Relaxed surfaces of Rh9Mg12Pd8Mn4Sr2 (P-3m1)

Miller indices refer to the conventional cell with roughly a = 4.4 Å, c = 35.6 Å. A slab's termination, or an adsorbate's site, needn't be the most stable one. Unless it was free, the lattice is the bulk crystal's, which may come from another functional.

A (0001) slab (12 Mg, 4 Mn, 8 Pd, 9 Rh and 2 Sr atoms), relaxed in r2SCAN+rVV10:
35
Lattice="4.3701 0 0 -2.1851 3.7847 0 0 0 47.0092" pbc="T T F"
Sr 0 2.523 7.746
Pd 2.185 1.262 9.344
Mn 0 0 10.163
Rh 0 2.523 10.926
Mn 2.185 1.262 11.905
Rh 0 0 12.712
Mg 0 2.523 13.602
Pd 2.185 1.262 14.536
Mg 0 0 15.431
Rh 0 2.523 16.314
Mg 2.185 1.262 17.232
Pd 0 0 18.12
Mg 0 2.523 19.017
Rh 2.185 1.262 19.919
Mg 0 0 20.813
Pd 0 2.523 21.709
Mg 2.185 1.262 22.61
Rh 0 0 23.505
Mg 0 2.523 24.399
Pd 2.185 1.262 25.3
Mg 0 0 26.196
Rh 0 2.523 27.091
Mg 2.185 1.262 27.992
Pd 0 0 28.889
Mg 0 2.523 29.778
Rh 2.185 1.262 30.695
Mg 0 0 31.578
Pd 0 2.523 32.473
Mg 2.185 1.262 33.407
Rh 0 0 34.297
Mn 0 2.523 35.105
Rh 2.185 1.262 36.083
Mn 0 0 36.846
Pd 0 2.523 37.666
Sr 2.185 1.262 39.263
